Relaxed crystal structures

La16SnSi23O72 (Cm), relaxed in r2SCAN:
{"group": "Cm", "cell": {"a": 13.522, "b": 20.406, "c": 13.528, "beta": 119.16}, "sites": [["La", "4b", 0, 0.1097, 0], ["La", "4b", 0.0017, 0.3872, 0.0074], ["La", "4b", 0.3238, 0.3537, 0.6653], ["La", "4b", 0.3294, 0.1357, 0.6741], ["La", "4b", 0.3334, 0.3624, 0.168], ["La", "4b", 0.3357, 0.1415, 0.177], ["La", "4b", 0.4945, 0.3865, 0.4994], ["La", "4b", 0.4975, 0.1096, 0.5053], ["Sn", "2a", 0.0131, 0, 0.7324], ["Si", "2a", 0.031, 0, 0.2208], ["Si", "2a", 0.1829, 0, 0.4742], ["Si", "2a", 0.1937, 0, 0.9961], ["Si", "2a", 0.2842, 0, 0.8254], ["Si", "2a", 0.2847, 0, 0.32], ["Si", "2a", 0.5291, 0, 0.222], ["Si", "2a", 0.5288, 0, 0.7218], ["Si", "2a", 0.6856, 0, 0.4753], ["Si", "2a", 0.6876, 0, 0.9727], ["Si", "2a", 0.7815, 0, 0.8101], ["Si", "2a", 0.7826, 0, 0.3167], ["Si", "4b", 0.0464, 0.25, 0.8568], ["Si", "4b", 0.047, 0.2504, 0.3564], ["Si", "4b", 0.1414, 0.249, 0.6982], ["Si", "4b", 0.1448, 0.2489, 0.1987], ["Si", "4b", 0.2997, 0.2455, 0.4516], ["Si", "4b", 0.3007, 0.251, 0.951], ["O", "2a", 0.0587, 0, 0.8939], ["O", "2a", 0.0618, 0, 0.3539], ["O", "2a", 0.1525, 0, 0.2211], ["O", "2a", 0.1542, 0, 0.7236], ["O", "2a", 0.2801, 0, 0.9451], ["O", "2a", 0.2854, 0, 0.4425], ["O", "2a", 0.5634, 0, 0.3562], ["O", "2a", 0.5644, 0, 0.8556], ["O", "2a", 0.647, 0, 0.7145], ["O", "2a", 0.6494, 0, 0.2184], ["O", "2a", 0.7863, 0, 0.4407], ["O", "2a", 0.7864, 0, 0.9349], ["O", "4b", 0.0415, 0.2489, 0.7327], ["O", "4b", 0.0442, 0.2519, 0.233], ["O", "4b", 0.1374, 0.3151, 0.6308], ["O", "4b", 0.1399, 0.184, 0.1287], ["O", "4b", 0.1429, 0.1832, 0.6333], ["O", "4b", 0.1493, 0.316, 0.1378], ["O", "4b", 0.1795, 0.2482, 0.4552], ["O", "4b", 0.1799, 0.2512, 0.9538], ["O", "4b", 0.183, 0.0661, 0.5398], ["O", "4b", 0.1864, 0.4334, 0.5405], ["O", "4b", 0.1888, 0.4339, 0.0389], ["O", "4b", 0.1984, 0.0673, 0.0592], ["O", "4b", 0.2653, 0.2506, 0.816], ["O", "4b", 0.2664, 0.2426, 0.3178], ["O", "4b", 0.3461, 0.4344, 0.8055], ["O", "4b", 0.3468, 0.4339, 0.3142], ["O", "4b", 0.35, 0.0662, 0.3197], ["O", "4b", 0.3513, 0.0658, 0.8259], ["O", "4b", 0.3638, 0.1802, 0.5198], ["O", "4b", 0.3653, 0.3118, 0.5132], ["O", "4b", 0.3662, 0.3175, 0.0138], ["O", "4b", 0.3667, 0.1854, 0.0172], ["O", "4b", 0.4519, 0.4213, 0.647], ["O", "4b", 0.4621, 0.0658, 0.6582], ["O", "4b", 0.4639, 0.0663, 0.1578], ["O", "4b", 0.4654, 0.4343, 0.1544], ["O", "4b", 0.4789, 0.315, 0.3537], ["O", "4b", 0.4815, 0.1841, 0.8587], ["O", "4b", 0.4825, 0.3164, 0.8583], ["O", "4b", 0.4856, 0.1832, 0.3623]]}

La16Si23CO72 (Cm), relaxed in r2SCAN:
{"group": "Cm", "cell": {"a": 13.589, "b": 20.218, "c": 13.447, "beta": 119.58}, "sites": [["La", "4b", 0, 0.1073, 0], ["La", "4b", 0.0014, 0.1096, 0.5121], ["La", "4b", 0.0013, 0.3873, 0.0091], ["La", "4b", 0.1614, 0.1398, 0.3358], ["La", "4b", 0.1688, 0.3667, 0.8371], ["La", "4b", 0.1701, 0.3626, 0.3465], ["La", "4b", 0.1713, 0.1413, 0.8429], ["La", "4b", 0.4947, 0.1122, 0.5021], ["Si", "2a", 0.2143, 0, 0.5354], ["Si", "2a", 0.2208, 0, 0.0369], ["Si", "2a", 0.311, 0, 0.2906], ["Si", "2a", 0.3138, 0, 0.7917], ["Si", "2a", 0.4666, 0, 0.6892], ["Si", "2a", 0.4725, 0, 0.1978], ["Si", "2a", 0.7162, 0, 0.0385], ["Si", "2a", 0.7239, 0, 0.5535], ["Si", "2a", 0.8153, 0, 0.2933], ["Si", "2a", 0.9688, 0, 0.1918], ["Si", "2a", 0.9712, 0, 0.7053], ["Si", "4b", 0.1962, 0.2495, 0.1517], ["Si", "4b", 0.1968, 0.2506, 0.6531], ["Si", "4b", 0.3519, 0.2504, 0.5542], ["Si", "4b", 0.3542, 0.2549, 0.0547], ["Si", "4b", 0.449, 0.2515, 0.3093], ["Si", "4b", 0.4509, 0.2492, 0.809], ["C", "2a", 0.8186, 0, 0.796], ["O", "2a", 0.2125, 0, 0.6576], ["O", "2a", 0.214, 0, 0.1558], ["O", "2a", 0.3469, 0, 0.5673], ["O", "2a", 0.3547, 0, 0.0733], ["O", "2a", 0.4353, 0, 0.7917], ["O", "2a", 0.4363, 0, 0.2977], ["O", "2a", 0.7144, 0, 0.16], ["O", "2a", 0.7336, 0, 0.6809], ["O", "2a", 0.8486, 0, 0.0698], ["O", "2a", 0.8548, 0, 0.5793], ["O", "2a", 0.9335, 0, 0.8059], ["O", "2a", 0.9369, 0, 0.2941], ["O", "4b", 0.0135, 0.1832, 0.3801], ["O", "4b", 0.0139, 0.3161, 0.3714], ["O", "4b", 0.0158, 0.1843, 0.8755], ["O", "4b", 0.0162, 0.3175, 0.8739], ["O", "4b", 0.0326, 0.4339, 0.6888], ["O", "4b", 0.0341, 0.0663, 0.191], ["O", "4b", 0.0374, 0.0665, 0.7052], ["O", "4b", 0.0385, 0.4335, 0.1996], ["O", "4b", 0.1298, 0.3164, 0.6526], ["O", "4b", 0.1306, 0.182, 0.1466], ["O", "4b", 0.1309, 0.3153, 0.156], ["O", "4b", 0.1325, 0.1834, 0.6531], ["O", "4b", 0.1495, 0.0665, 0.4698], ["O", "4b", 0.1509, 0.4338, 0.972], ["O", "4b", 0.1562, 0.4341, 0.4856], ["O", "4b", 0.1567, 0.0665, 0.9709], ["O", "4b", 0.2289, 0.2521, 0.5507], ["O", "4b", 0.231, 0.2532, 0.0511], ["O", "4b", 0.3079, 0.0668, 0.354], ["O", "4b", 0.3143, 0.0668, 0.8575], ["O", "4b", 0.3136, 0.4435, 0.8484], ["O", "4b", 0.3147, 0.4338, 0.3596], ["O", "4b", 0.3157, 0.2485, 0.2749], ["O", "4b", 0.3172, 0.2499, 0.7755], ["O", "4b", 0.3501, 0.1841, 0.4872], ["O", "4b", 0.3535, 0.3209, 0.9867], ["O", "4b", 0.3555, 0.3172, 0.4909], ["O", "4b", 0.3587, 0.1873, 0.993], ["O", "4b", 0.452, 0.2497, 0.6873], ["O", "4b", 0.453, 0.2575, 0.189]]}

La15InSi24O72 (P1), relaxed in r2SCAN:
{"group": "P1", "cell": {"a": 12.19, "b": 13.519, "c": 12.189, "alpha": 106.1, "beta": 67.38, "gamma": 73.89}, "sites": [["In", "1a", 0.1735, 0.1653, 0.838], ["La", "1a", 0.8212, 0.8315, 0.1523], ["La", "1a", 0.5958, 0.8344, 0.9323], ["La", "1a", 0.3978, 0.1676, 0.072], ["La", "1a", 0.6755, 0.1704, 0.3492], ["La", "1a", 0.3163, 0.8445, 0.6574], ["La", "1a", 0.0937, 0.835, 0.4226], ["La", "1a", 0.906, 0.1684, 0.5675], ["La", "1a", 0.1864, 0.6678, 0.8429], ["La", "1a", 0.8339, 0.3268, 0.143], ["La", "1a", 0.6016, 0.3269, 0.9269], ["La", "1a", 0.4109, 0.6589, 0.0666], ["La", "1a", 0.6801, 0.6627, 0.3491], ["La", "1a", 0.3139, 0.3301, 0.663], ["La", "1a", 0.0953, 0.336, 0.4336], ["La", "1a", 0.9031, 0.6711, 0.5739], ["Si", "1a", 0.2677, 0.8797, 0.9876], ["Si", "1a", 0.7357, 0.119, 0.0145], ["Si", "1a", 0.491, 0.0195, 0.2607], ["Si", "1a", 0.4982, 0.9923, 0.749], ["Si", "1a", 0.6017, 0.639, 0.647], ["Si", "1a", 0.3895, 0.3651, 0.3609], ["Si", "1a", 0.7534, 0.8855, 0.4904], ["Si", "1a", 0.2382, 0.114, 0.5169], ["Si", "1a", 0.99, 0.0256, 0.7601], ["Si", "1a", 0.0071, 0.9837, 0.2346], ["Si", "1a", 0.1081, 0.6299, 0.1372], ["Si", "1a", 0.9058, 0.3593, 0.8501], ["Si", "1a", 0.2579, 0.3731, 0.9904], ["Si", "1a", 0.7437, 0.6139, 0.0126], ["Si", "1a", 0.4986, 0.5127, 0.255], ["Si", "1a", 0.509, 0.4768, 0.7398], ["Si", "1a", 0.6082, 0.139, 0.6442], ["Si", "1a", 0.395, 0.86, 0.3545], ["Si", "1a", 0.7619, 0.3841, 0.4846], ["Si", "1a", 0.2406, 0.6213, 0.5088], ["Si", "1a", 0.9966, 0.5216, 0.7586], ["Si", "1a", 0.008, 0.4813, 0.2482], ["Si", "1a", 0.1158, 0.1335, 0.1315], ["Si", "1a", 0.897, 0.8657, 0.8578], ["O", "1a", 0.1465, 0.3787, 0.1239], ["O", "1a", 0.8644, 0.6201, 0.8958], ["O", "1a", 0.4945, 0.8951, 0.255], ["O", "1a", 0.5128, 0.1095, 0.7526], ["O", "1a", 0.2451, 0.0116, 0.0261], ["O", "1a", 0.7729, 0.9849, 0.9822], ["O", "1a", 0.3256, 0.2973, 0.2926], ["O", "1a", 0.6697, 0.7028, 0.7134], ["O", "1a", 0.2678, 0.8208, 0.853], ["O", "1a", 0.7388, 0.1848, 0.1448], ["O", "1a", 0.4866, 0.0222, 0.1309], ["O", "1a", 0.5071, 0.9786, 0.8731], ["O", "1a", 0.5323, 0.7089, 0.5857], ["O", "1a", 0.4527, 0.3008, 0.4305], ["O", "1a", 0.6019, 0.1813, 0.0152], ["O", "1a", 0.398, 0.8092, 0.9879], ["O", "1a", 0.3581, 1.0072, 0.756], ["O", "1a", 0.6231, 0.0208, 0.2599], ["O", "1a", 0.6415, 0.3785, 0.6022], ["O", "1a", 0.3648, 0.6169, 0.3855], ["O", "1a", 0.9965, 0.9021, 0.7602], ["O", "1a", 0.0043, 0.1038, 0.2257], ["O", "1a", 0.7261, 0.018, 0.518], ["O", "1a", 0.2705, 0.9794, 0.4796], ["O", "1a", 0.8364, 0.2966, 0.7856], ["O", "1a", 0.1779, 0.6932, 0.2017], ["O", "1a", 0.7595, 0.8162, 0.3558], ["O", "1a", 0.2385, 0.1749, 0.6507], ["O", "1a", 0.9919, 0.0206, 0.6254], ["O", "1a", 0.0108, 0.9859, 0.3666], ["O", "1a", 0.0403, 0.6999, 0.0751], ["O", "1a", 0.9771, 0.291, 0.9114], ["O", "1a", 0.1079, 0.1827, 0.5151], ["O", "1a", 0.8844, 0.8226, 0.4949], ["O", "1a", 0.8743, 0.981, 0.239], ["O", "1a", 0.1181, 0.0319, 0.7664], ["O", "1a", 0.1411, 0.879, 0.1033], ["O", "1a", 0.8518, 0.1254, 0.8924], ["O", "1a", 0.4945, 0.3929, 0.2573], ["O", "1a", 0.503, 0.6018, 0.7449], ["O", "1a", 0.2221, 0.5059, 0.0125], ["O", "1a", 0.7842, 0.4785, 0.9777], ["O", "1a", 0.3294, 0.7945, 0.2868], ["O", "1a", 0.6786, 0.2036, 0.7051], ["O", "1a", 0.2481, 0.3002, 0.8666], ["O", "1a", 0.7384, 0.6805, 0.1478], ["O", "1a", 0.5015, 0.5117, 0.121], ["O", "1a", 0.5141, 0.4739, 0.8692], ["O", "1a", 0.5345, 0.2065, 0.5842], ["O", "1a", 0.4626, 0.7947, 0.4203], ["O", "1a", 0.6129, 0.6764, 0.0083], ["O", "1a", 0.3963, 0.3148, 0.984], ["O", "1a", 0.3764, 0.4757, 0.7421], ["O", "1a", 0.6309, 0.512, 0.2558], ["O", "1a", 0.625, 0.8888, 0.6092], ["O", "1a", 0.3596, 0.1182, 0.399], ["O", "1a", 1.0046, 0.3956, 0.7509], ["O", "1a", 0.0049, 0.6029, 0.2448], ["O", "1a", 0.7232, 0.5194, 0.5196], ["O", "1a", 0.267, 0.4886, 0.4784], ["O", "1a", 0.8301, 0.8002, 0.7917], ["O", "1a", 0.1646, 0.2065, 0.215], ["O", "1a", 0.7667, 0.3169, 0.3499], ["O", "1a", 0.2416, 0.6872, 0.6409], ["O", "1a", 0.9905, 0.5249, 0.6302], ["O", "1a", 0.0017, 0.4864, 0.3842], ["O", "1a", 0.0673, 0.1904, 0.0474], ["O", "1a", 0.9666, 0.7977, 0.9201], ["O", "1a", 0.1082, 0.6892, 0.5091], ["O", "1a", 0.8931, 0.3209, 0.4884], ["O", "1a", 0.8812, 0.4747, 0.2398], ["O", "1a", 0.1291, 0.5216, 0.7574]]}

La16GeSi23O72 (Cm), relaxed in r2SCAN:
{"group": "Cm", "cell": {"a": 13.571, "b": 20.347, "c": 13.554, "beta": 119.75}, "sites": [["La", "4b", 0, 0.1107, 0], ["La", "4b", 0.0007, 0.3877, 0.0021], ["La", "4b", 0.1647, 0.1396, 0.3317], ["La", "4b", 0.1653, 0.3618, 0.3348], ["La", "4b", 0.1668, 0.1376, 0.8324], ["La", "4b", 0.1697, 0.3587, 0.8351], ["La", "4b", 0.4976, 0.3879, 0.4986], ["La", "4b", 0.4989, 0.1106, 0.5023], ["Ge", "2a", 0.4727, 0, 0.7802], ["Si", "2a", 0.2137, 0, 0.6838], ["Si", "2a", 0.2151, 0, 0.1863], ["Si", "2a", 0.3096, 0, 0.5227], ["Si", "2a", 0.3136, 0, 0.0303], ["Si", "2a", 0.4686, 0, 0.2841], ["Si", "2a", 0.7157, 0, 0.187], ["Si", "2a", 0.7167, 0, 0.6893], ["Si", "2a", 0.8122, 0, 0.5304], ["Si", "2a", 0.8126, 0, 0.0295], ["Si", "2a", 0.9694, 0, 0.2834], ["Si", "2a", 0.9697, 0, 0.7835], ["Si", "4b", 0.1965, 0.2485, 0.0506], ["Si", "4b", 0.196, 0.2504, 0.5512], ["Si", "4b", 0.3524, 0.2494, 0.3044], ["Si", "4b", 0.354, 0.2496, 0.8047], ["Si", "4b", 0.4498, 0.2502, 0.1473], ["Si", "4b", 0.4499, 0.25, 0.6471], ["O", "2a", 0.2128, 0, 0.0635], ["O", "2a", 0.2146, 0, 0.5628], ["O", "2a", 0.3456, 0, 0.7865], ["O", "2a", 0.3483, 0, 0.2861], ["O", "2a", 0.4359, 0, 0.1505], ["O", "2a", 0.438, 0, 0.6366], ["O", "2a", 0.7125, 0, 0.0637], ["O", "2a", 0.7128, 0, 0.5655], ["O", "2a", 0.8493, 0, 0.2865], ["O", "2a", 0.8506, 0, 0.7881], ["O", "2a", 0.9353, 0, 0.1493], ["O", "2a", 0.9352, 0, 0.6495], ["O", "4b", 0.0135, 0.1835, 0.1447], ["O", "4b", 0.0145, 0.3163, 0.6458], ["O", "4b", 0.0149, 0.1839, 0.6458], ["O", "4b", 0.0159, 0.3157, 0.1476], ["O", "4b", 0.0345, 0.4339, 0.3495], ["O", "4b", 0.0351, 0.0663, 0.3481], ["O", "4b", 0.036, 0.0661, 0.848], ["O", "4b", 0.0394, 0.4288, 0.8512], ["O", "4b", 0.1301, 0.1844, 0.4859], ["O", "4b", 0.1302, 0.3168, 0.487], ["O", "4b", 0.131, 0.1826, 0.9845], ["O", "4b", 0.1308, 0.3149, 0.987], ["O", "4b", 0.1482, 0.0661, 0.684], ["O", "4b", 0.15, 0.0663, 0.187], ["O", "4b", 0.151, 0.4338, 0.1886], ["O", "4b", 0.1526, 0.4336, 0.6913], ["O", "4b", 0.2299, 0.2472, 0.1845], ["O", "4b", 0.2305, 0.2504, 0.6856], ["O", "4b", 0.3071, 0.0666, 0.4574], ["O", "4b", 0.3109, 0.4338, 0.4643], ["O", "4b", 0.3118, 0.4336, 0.9639], ["O", "4b", 0.3128, 0.0663, 0.9646], ["O", "4b", 0.3161, 0.2505, 0.5482], ["O", "4b", 0.3165, 0.2494, 0.0475], ["O", "4b", 0.3514, 0.316, 0.3685], ["O", "4b", 0.354, 0.1835, 0.8702], ["O", "4b", 0.3551, 0.1836, 0.3719], ["O", "4b", 0.3565, 0.3158, 0.8715], ["O", "4b", 0.4526, 0.2507, 0.2705], ["O", "4b", 0.4536, 0.2495, 0.7705]]}

La15ScSi24O72 (P1), relaxed in r2SCAN:
{"group": "P1", "cell": {"a": 12.179, "b": 13.503, "c": 12.178, "alpha": 106.11, "beta": 67.36, "gamma": 73.91}, "sites": [["Sc", "1a", 0.1711, 0.1653, 0.8359], ["La", "1a", 0.8212, 0.8311, 0.1518], ["La", "1a", 0.596, 0.8344, 0.9328], ["La", "1a", 0.3962, 0.1674, 0.072], ["La", "1a", 0.6746, 0.1714, 0.35], ["La", "1a", 0.3153, 0.8471, 0.6585], ["La", "1a", 0.0942, 0.835, 0.4213], ["La", "1a", 0.9056, 0.1687, 0.5664], ["La", "1a", 0.1878, 0.6677, 0.8418], ["La", "1a", 0.8366, 0.3252, 0.1401], ["La", "1a", 0.6019, 0.3255, 0.9264], ["La", "1a", 0.4119, 0.6574, 0.065], ["La", "1a", 0.6797, 0.6619, 0.3497], ["La", "1a", 0.312, 0.3291, 0.6647], ["La", "1a", 0.0946, 0.337, 0.4343], ["La", "1a", 0.9026, 0.6721, 0.5739], ["Si", "1a", 0.268, 0.8803, 0.9879], ["Si", "1a", 0.7349, 0.1192, 0.0149], ["Si", "1a", 0.4906, 0.0199, 0.2617], ["Si", "1a", 0.4975, 0.9917, 0.749], ["Si", "1a", 0.6004, 0.6396, 0.6478], ["Si", "1a", 0.3886, 0.3652, 0.3613], ["Si", "1a", 0.7531, 0.8853, 0.4899], ["Si", "1a", 0.237, 0.1135, 0.5178], ["Si", "1a", 0.9895, 0.0272, 0.7604], ["Si", "1a", 0.0066, 0.9839, 0.2339], ["Si", "1a", 0.1084, 0.6294, 0.136], ["Si", "1a", 0.9076, 0.3582, 0.8484], ["Si", "1a", 0.258, 0.3721, 0.9892], ["Si", "1a", 0.7446, 0.6129, 0.0128], ["Si", "1a", 0.4993, 0.5116, 0.2541], ["Si", "1a", 0.5089, 0.4756, 0.7387], ["Si", "1a", 0.6078, 0.1386, 0.6441], ["Si", "1a", 0.3953, 0.8592, 0.3539], ["Si", "1a", 0.7617, 0.3846, 0.4834], ["Si", "1a", 0.2408, 0.6217, 0.5082], ["Si", "1a", 0.9968, 0.5222, 0.7585], ["Si", "1a", 0.0082, 0.4812, 0.2478], ["Si", "1a", 0.1149, 0.1344, 0.1311], ["Si", "1a", 0.8981, 0.866, 0.8576], ["O", "1a", 0.1474, 0.3786, 0.1243], ["O", "1a", 0.8649, 0.6201, 0.8965], ["O", "1a", 0.4948, 0.895, 0.255], ["O", "1a", 0.5138, 0.1086, 0.753], ["O", "1a", 0.2453, 0.0124, 0.0278], ["O", "1a", 0.7734, 0.9848, 0.9825], ["O", "1a", 0.3249, 0.2968, 0.293], ["O", "1a", 0.669, 0.7026, 0.7142], ["O", "1a", 0.2678, 0.8222, 0.853], ["O", "1a", 0.7384, 0.1853, 0.145], ["O", "1a", 0.4848, 0.0231, 0.1325], ["O", "1a", 0.5069, 0.9773, 0.8728], ["O", "1a", 0.5306, 0.71, 0.5872], ["O", "1a", 0.4514, 0.3014, 0.4316], ["O", "1a", 0.601, 0.1804, 0.0154], ["O", "1a", 0.3983, 0.809, 0.9879], ["O", "1a", 0.3564, 1.0091, 0.7574], ["O", "1a", 0.6231, 0.0212, 0.2599], ["O", "1a", 0.6411, 0.3778, 0.6001], ["O", "1a", 0.3652, 0.6164, 0.3841], ["O", "1a", 0.9981, 0.9035, 0.7617], ["O", "1a", 0.0031, 0.1041, 0.2245], ["O", "1a", 0.7255, 0.0179, 0.517], ["O", "1a", 0.2698, 0.9784, 0.4793], ["O", "1a", 0.8368, 0.2966, 0.7848], ["O", "1a", 0.1788, 0.6922, 0.2002], ["O", "1a", 0.7595, 0.8155, 0.3551], ["O", "1a", 0.2342, 0.1735, 0.6542], ["O", "1a", 0.9915, 0.0209, 0.6253], ["O", "1a", 0.0106, 0.9865, 0.366], ["O", "1a", 0.0406, 0.6998, 0.0742], ["O", "1a", 0.9822, 0.2871, 0.9057], ["O", "1a", 0.108, 0.1824, 0.5145], ["O", "1a", 0.8844, 0.8231, 0.4945], ["O", "1a", 0.8737, 0.9809, 0.2388], ["O", "1a", 0.1162, 0.0372, 0.7676], ["O", "1a", 0.141, 0.879, 0.103], ["O", "1a", 0.8504, 0.1265, 0.8928], ["O", "1a", 0.494, 0.3922, 0.2568], ["O", "1a", 0.502, 0.6014, 0.745], ["O", "1a", 0.2218, 0.505, 0.0109], ["O", "1a", 0.7874, 0.477, 0.9778], ["O", "1a", 0.3302, 0.7936, 0.2853], ["O", "1a", 0.6789, 0.2033, 0.704], ["O", "1a", 0.2472, 0.2978, 0.8668], ["O", "1a", 0.7379, 0.6802, 0.1485], ["O", "1a", 0.5032, 0.5103, 0.1194], ["O", "1a", 0.515, 0.4722, 0.8677], ["O", "1a", 0.5328, 0.2063, 0.5851], ["O", "1a", 0.4624, 0.7945, 0.4205], ["O", "1a", 0.6141, 0.6744, 0.0073], ["O", "1a", 0.3967, 0.3142, 0.9826], ["O", "1a", 0.3762, 0.4744, 0.7413], ["O", "1a", 0.6316, 0.5106, 0.2552], ["O", "1a", 0.6247, 0.8883, 0.6086], ["O", "1a", 0.3601, 0.118, 0.4019], ["O", "1a", 1.0057, 0.3953, 0.7494], ["O", "1a", 0.005, 0.6029, 0.2443], ["O", "1a", 0.7219, 0.5202, 0.5192], ["O", "1a", 0.266, 0.4891, 0.4779], ["O", "1a", 0.831, 0.801, 0.7911], ["O", "1a", 0.1622, 0.2081, 0.2161], ["O", "1a", 0.7674, 0.3171, 0.3482], ["O", "1a", 0.2424, 0.6875, 0.6401], ["O", "1a", 0.9896, 0.5262, 0.6307], ["O", "1a", 0.0008, 0.4872, 0.3846], ["O", "1a", 0.0696, 0.1897, 0.0444], ["O", "1a", 0.9676, 0.7972, 0.9194], ["O", "1a", 0.108, 0.6904, 0.5091], ["O", "1a", 0.8923, 0.3219, 0.4885], ["O", "1a", 0.8821, 0.4739, 0.2384], ["O", "1a", 0.1297, 0.5216, 0.7568]]}

La15LuSi24O72 (P1), relaxed in r2SCAN:
{"group": "P1", "cell": {"a": 12.2, "b": 13.529, "c": 12.2, "alpha": 106.1, "beta": 67.36, "gamma": 73.9}, "sites": [["Lu", "1a", 0.1739, 0.1654, 0.8386], ["La", "1a", 0.8209, 0.8318, 0.1523], ["La", "1a", 0.5958, 0.8338, 0.9321], ["La", "1a", 0.3985, 0.1673, 0.0714], ["La", "1a", 0.6762, 0.1699, 0.3487], ["La", "1a", 0.3168, 0.8427, 0.6569], ["La", "1a", 0.095, 0.8346, 0.4238], ["La", "1a", 0.9051, 0.1681, 0.5671], ["La", "1a", 0.1854, 0.6674, 0.8434], ["La", "1a", 0.8318, 0.3279, 0.1444], ["La", "1a", 0.6009, 0.3277, 0.9272], ["La", "1a", 0.4096, 0.6598, 0.0668], ["La", "1a", 0.6798, 0.6635, 0.3488], ["La", "1a", 0.3149, 0.3303, 0.6614], ["La", "1a", 0.0952, 0.3363, 0.4332], ["La", "1a", 0.9028, 0.6708, 0.5734], ["Si", "1a", 0.2661, 0.8807, 0.9883], ["Si", "1a", 0.7361, 0.1185, 0.0138], ["Si", "1a", 0.4914, 0.0196, 0.2597], ["Si", "1a", 0.5011, 0.9884, 0.7471], ["Si", "1a", 0.6019, 0.6386, 0.6467], ["Si", "1a", 0.3904, 0.3646, 0.3598], ["Si", "1a", 0.7559, 0.8844, 0.4893], ["Si", "1a", 0.2377, 0.1148, 0.5147], ["Si", "1a", 0.9899, 0.0241, 0.7589], ["Si", "1a", 0.0067, 0.983, 0.2365], ["Si", "1a", 0.1076, 0.6317, 0.1386], ["Si", "1a", 0.9027, 0.3602, 0.8508], ["Si", "1a", 0.2594, 0.3755, 0.9896], ["Si", "1a", 0.7424, 0.6146, 0.0127], ["Si", "1a", 0.4975, 0.5138, 0.2554], ["Si", "1a", 0.5088, 0.477, 0.7398], ["Si", "1a", 0.6078, 0.1379, 0.6441], ["Si", "1a", 0.3952, 0.8606, 0.3542], ["Si", "1a", 0.7617, 0.384, 0.4848], ["Si", "1a", 0.2402, 0.6204, 0.5093], ["Si", "1a", 0.9954, 0.5215, 0.7587], ["Si", "1a", 0.0081, 0.4815, 0.2469], ["Si", "1a", 0.1127, 0.1349, 0.1355], ["Si", "1a", 0.8965, 0.865, 0.8573], ["O", "1a", 0.1463, 0.3796, 0.1212], ["O", "1a", 0.8629, 0.6203, 0.8954], ["O", "1a", 0.495, 0.8954, 0.2546], ["O", "1a", 0.5122, 0.107, 0.7509], ["O", "1a", 0.2413, 0.0131, 0.0267], ["O", "1a", 0.7729, 0.9844, 0.9816], ["O", "1a", 0.3264, 0.2972, 0.2916], ["O", "1a", 0.6696, 0.7023, 0.7133], ["O", "1a", 0.266, 0.821, 0.854], ["O", "1a", 0.7391, 0.1842, 0.1441], ["O", "1a", 0.4874, 0.0219, 0.1298], ["O", "1a", 0.5078, 0.9777, 0.8731], ["O", "1a", 0.5328, 0.7081, 0.5851], ["O", "1a", 0.4542, 0.3, 0.4287], ["O", "1a", 0.6024, 0.1811, 0.0147], ["O", "1a", 0.3968, 0.8107, 0.9883], ["O", "1a", 0.3624, 1.001, 0.7529], ["O", "1a", 0.6233, 0.021, 0.2594], ["O", "1a", 0.6413, 0.3785, 0.6026], ["O", "1a", 0.3636, 0.6173, 0.3866], ["O", "1a", 0.9961, 0.9008, 0.759], ["O", "1a", 0.0036, 0.1041, 0.2311], ["O", "1a", 0.7267, 0.0173, 0.5183], ["O", "1a", 0.2704, 0.9803, 0.4781], ["O", "1a", 0.8342, 0.2972, 0.7854], ["O", "1a", 0.1763, 0.6956, 0.2037], ["O", "1a", 0.7602, 0.8162, 0.3554], ["O", "1a", 0.2362, 0.1764, 0.6494], ["O", "1a", 0.991, 0.0205, 0.6251], ["O", "1a", 0.0101, 0.9841, 0.3681], ["O", "1a", 0.04, 0.7006, 0.0757], ["O", "1a", 0.9743, 0.2909, 0.9109], ["O", "1a", 0.1073, 0.1826, 0.513], ["O", "1a", 0.8874, 0.8213, 0.4926], ["O", "1a", 0.8743, 0.9807, 0.2396], ["O", "1a", 0.1181, 0.0308, 0.7641], ["O", "1a", 0.1405, 0.8794, 0.1045], ["O", "1a", 0.8526, 0.124, 0.8916], ["O", "1a", 0.4947, 0.3935, 0.257], ["O", "1a", 0.5029, 0.6018, 0.7446], ["O", "1a", 0.2241, 0.5086, 0.0143], ["O", "1a", 0.7815, 0.4795, 0.978], ["O", "1a", 0.3304, 0.7944, 0.2863], ["O", "1a", 0.6771, 0.2031, 0.7059], ["O", "1a", 0.2509, 0.3036, 0.8648], ["O", "1a", 0.738, 0.6808, 0.1473], ["O", "1a", 0.4996, 0.513, 0.1219], ["O", "1a", 0.5137, 0.4744, 0.8693], ["O", "1a", 0.5348, 0.205, 0.5834], ["O", "1a", 0.4622, 0.7959, 0.4207], ["O", "1a", 0.6114, 0.6773, 0.009], ["O", "1a", 0.3966, 0.3153, 0.9842], ["O", "1a", 0.3764, 0.4757, 0.7416], ["O", "1a", 0.6294, 0.5136, 0.2564], ["O", "1a", 0.6299, 0.8857, 0.6085], ["O", "1a", 0.3596, 0.1186, 0.3972], ["O", "1a", 1.0018, 0.3961, 0.7516], ["O", "1a", 0.005, 0.6033, 0.2445], ["O", "1a", 0.7234, 0.5191, 0.5196], ["O", "1a", 0.2678, 0.4874, 0.4784], ["O", "1a", 0.8296, 0.7997, 0.7912], ["O", "1a", 0.1651, 0.2066, 0.2154], ["O", "1a", 0.766, 0.3171, 0.3504], ["O", "1a", 0.2412, 0.686, 0.6414], ["O", "1a", 0.9903, 0.5249, 0.6299], ["O", "1a", 0.0026, 0.4858, 0.3823], ["O", "1a", 0.0616, 0.1931, 0.0542], ["O", "1a", 0.9659, 0.7972, 0.9197], ["O", "1a", 0.1078, 0.6878, 0.5098], ["O", "1a", 0.8928, 0.321, 0.4884], ["O", "1a", 0.8809, 0.4756, 0.2392], ["O", "1a", 0.1277, 0.5212, 0.7581]]}
